Relaxed structures: Fm-3m RbF(100) on C2/m Al2O3(100)

2 cells of RbF(100) on 2 of Al2O3(100), with [010] along [001]; the film is strained by +3.9% and +0.4% in the plane and −0.6% along its normal. The learned potential PET-MAD placed the film on the substrate, for up to three pairs of terminations. DFT then relaxed up to 6 Å on each side of the interface, with the rest of the substrate held and the rest of the film rigid, and the same atoms of each slab alone.

The strained slab of Fm-3m RbF(100) alone (14 F and 14 Rb atoms), relaxed in r2SCAN+rVV10:
28
Lattice="0 5.6097 0 -5.8057 0 0 0 0 30.24" pbc="T T F"
Rb -4.217 1.429 6.783
F -1.315 1.428 6.833
F -4.217 4.233 6.833
Rb -1.314 4.234 6.783
F -4.218 1.429 9.541
F -1.315 4.234 9.541
Rb -1.313 1.429 9.571
Rb -4.216 4.234 9.571
Rb -4.215 1.428 12.344
F -1.312 1.428 12.344
F -4.215 4.233 12.344
Rb -1.312 4.233 12.344
F -4.215 1.428 15.122
Rb -1.312 1.428 15.122
Rb -4.215 4.233 15.122
F -1.312 4.233 15.122
Rb -4.215 1.428 17.899
F -1.312 1.428 17.899
F -4.215 4.233 17.899
Rb -1.312 4.233 17.899
F -4.221 1.431 20.704
Rb -1.302 1.436 20.675
Rb -4.204 4.241 20.675
F -1.319 4.236 20.704
F -1.314 1.426 23.409
F -4.217 4.231 23.409
Rb -4.215 1.428 23.457
Rb -1.313 4.233 23.457
